Relaxed structures: Fm-3m Pt(110) on Pm-3n V3Sb(110)

3 cells of Pt(110) on 1 of V3Sb(110), with [1-1-2] along [001]; the film is strained by +1.6% and +1.6% in the plane and −1.6% along its normal. The learned potential PET-MAD placed the film on the substrate, for up to three pairs of terminations. DFT then relaxed up to 6 Å on each side of the interface, with the rest of the substrate held and the rest of the film rigid, and the same atoms of each slab alone.

The interface (Pt27Sb8V24), relaxed in r2SCAN+rVV10:
59
Lattice="4.8986 0 0 0 6.9276 0 0 0 38.4" pbc="T T F"
Sb 0 0.012 6.77
Sb 2.449 3.448 6.775
V 4.897 4.29 7.683
V 2.447 6.103 7.686
V 1.224 1.73 8.567
V 3.676 1.73 8.568
V 2.448 4.378 9.348
V 4.897 6.014 9.344
Sb 0 3.466 10.262
Sb 2.449 6.926 10.263
V 0 0.877 11.098
V 2.449 2.588 11.099
V 1.225 5.196 11.967
V 3.674 5.196 11.967
V 2.449 0.866 12.833
V 0 2.598 12.833
Sb 0 0 13.699
Sb 2.449 3.464 13.699
V 4.893 4.348 14.568
V 2.453 6.058 14.565
V 1.229 1.723 15.412
V 3.694 1.741 15.436
V 2.501 4.328 16.297
V 4.888 6.066 16.294
Sb 2.427 0.034 17.136
Sb 0.09 3.462 17.122
V 4.891 0.925 18.078
V 2.535 2.582 18.089
V 3.542 5.095 18.672
V 1.14 5.332 19.046
V 3.05 0.58 19.765
V 4.871 2.913 19.756
Pt 2.414 3.136 20.625
Pt 0.678 0.638 20.684
Pt 4.169 5.301 20.946
Pt 3.195 0.771 22.226
Pt 0.009 2.989 22.236
Pt 1.659 5.343 22.192
Pt 0.776 0.717 23.602
Pt 2.436 3.037 23.598
Pt 4.058 5.341 23.65
Pt 3.239 0.735 24.987
Pt 4.88 3.033 24.991
Pt 1.606 5.345 24.957
Pt 0.797 0.729 26.374
Pt 2.43 3.038 26.374
Pt 4.063 5.347 26.374
Pt 3.248 0.73 27.709
Pt 4.881 3.04 27.709
Pt 1.615 5.349 27.709
Pt 0.801 0.732 29.053
Pt 2.434 3.041 29.053
Pt 4.067 5.35 29.053
Pt 3.257 0.73 30.562
Pt 4.89 3.039 30.562
Pt 1.624 5.348 30.562
Pt 0.81 0.731 31.676
Pt 2.443 3.04 31.676
Pt 4.075 5.349 31.676

The strained slab of Fm-3m Pt(110) alone (Pt27), relaxed in r2SCAN+rVV10:
27
Lattice="4.8986 0 0 0 6.9276 0 0 0 24" pbc="T T F"
Pt 0.853 0.785 6.705
Pt 2.486 3.094 6.705
Pt 4.118 5.403 6.705
Pt 3.296 0.78 7.79
Pt 0.03 3.089 7.791
Pt 1.662 5.398 7.79
Pt 0.824 0.761 9.336
Pt 2.457 3.07 9.337
Pt 4.09 5.379 9.336
Pt 3.268 0.757 10.62
Pt 0.002 3.067 10.62
Pt 1.635 5.376 10.62
Pt 0.818 0.761 12.015
Pt 2.45 3.07 12.015
Pt 4.083 5.379 12.015
Pt 3.268 0.762 13.35
Pt 0.003 3.072 13.35
Pt 1.635 5.381 13.35
Pt 0.822 0.763 14.695
Pt 2.454 3.073 14.695
Pt 4.087 5.382 14.695
Pt 3.277 0.762 16.203
Pt 0.011 3.071 16.203
Pt 1.644 5.38 16.203
Pt 0.83 0.762 17.317
Pt 2.463 3.072 17.317
Pt 4.096 5.381 17.317
